Relaxed surfaces of InTcZr2 (Fm-3m)

Miller indices refer to the conventional cell with roughly a = 6.8 Å. A slab's termination, or an adsorbate's site, needn't be the most stable one. Unless it was free, the lattice is the bulk crystal's, which may come from another functional.

A (110) slab with N added as an adsorbate (6 In, 1 N, 6 Tc and 12 Zr atoms), relaxed in RPBE with the first 16 atoms held:
25
Lattice="4.8686 6.8852 0 -4.8686 6.8852 0 0 0 19.8686" pbc="T T F"
In 0 0 5.874
In 0 6.885 5.874
Zr -2.434 5.073 6.268
Zr 2.434 5.073 6.268
Zr -2.434 8.698 6.268
Zr 2.434 8.698 6.268
Tc 0 3.443 6.586
Tc 0 10.328 6.586
Zr 0 1.673 8.684
In -2.434 3.443 8.684
In 2.434 3.443 8.684
Zr 0 5.212 8.684
Tc -2.434 6.885 8.684
Tc 2.434 6.885 8.684
Zr 0 8.559 8.684
Zr 0 12.097 8.684
Tc 0.086 10.328 10.774
Tc -0.237 3.442 10.853
Zr -2.448 5.067 11.12
Zr 2.42 8.705 11.121
Zr 2.488 5.031 11.246
Zr -2.38 8.735 11.243
In 0.018 0.035 11.382
In 0.021 6.848 11.382
N 1.439 3.44 11.941

A (110) slab with N added as an adsorbate (6 In, 1 N, 6 Tc and 12 Zr atoms), relaxed in RPBE with the first 16 atoms held:
25
Lattice="4.8686 6.8852 0 -4.8686 6.8852 0 0 0 19.8686" pbc="T T F"
In 0 0 5.874
In 0 6.885 5.874
Zr -2.434 5.073 6.268
Zr 2.434 5.073 6.268
Zr -2.434 8.698 6.268
Zr 2.434 8.698 6.268
Tc 0 3.443 6.586
Tc 0 10.328 6.586
Zr 0 1.673 8.684
In -2.434 3.443 8.684
In 2.434 3.443 8.684
Zr 0 5.212 8.684
Tc -2.434 6.885 8.684
Tc 2.434 6.885 8.684
Zr 0 8.559 8.684
Zr 0 12.097 8.684
Tc -0.019 10.287 10.785
N 0 1.859 11.016
Tc -0.003 3.901 11
Zr 2.417 5.146 11.021
Zr -2.409 5.154 11.014
Zr -2.709 8.5 11.017
Zr 2.716 8.491 11.015
In 0.002 6.956 11.486
In 0.005 13.293 12.024

A (110) slab (6 In, 6 Tc and 12 Zr atoms), relaxed in RPBE with the first 16 atoms held:
24
Lattice="4.8686 6.8852 0 -4.8686 6.8852 0 0 0 19.8686" pbc="T T F"
In 0 0 5.874
In 0 6.885 5.874
Zr -2.434 5.073 6.268
Zr 2.434 5.073 6.268
Zr -2.434 8.698 6.268
Zr 2.434 8.698 6.268
Tc 0 3.443 6.586
Tc 0 10.328 6.586
Zr 0 1.673 8.684
In -2.434 3.443 8.684
In 2.434 3.443 8.684
Zr 0 5.212 8.684
Tc -2.434 6.885 8.684
Tc 2.434 6.885 8.684
Zr 0 8.559 8.684
Zr 0 12.097 8.684
Tc -0.047 3.442 10.795
Tc -0.033 10.328 10.785
Zr -2.42 5.065 11.108
Zr 2.451 5.06 11.11
Zr -2.418 8.706 11.107
Zr 2.448 8.706 11.109
In -4.858 6.892 11.487
In 0.013 6.876 11.487
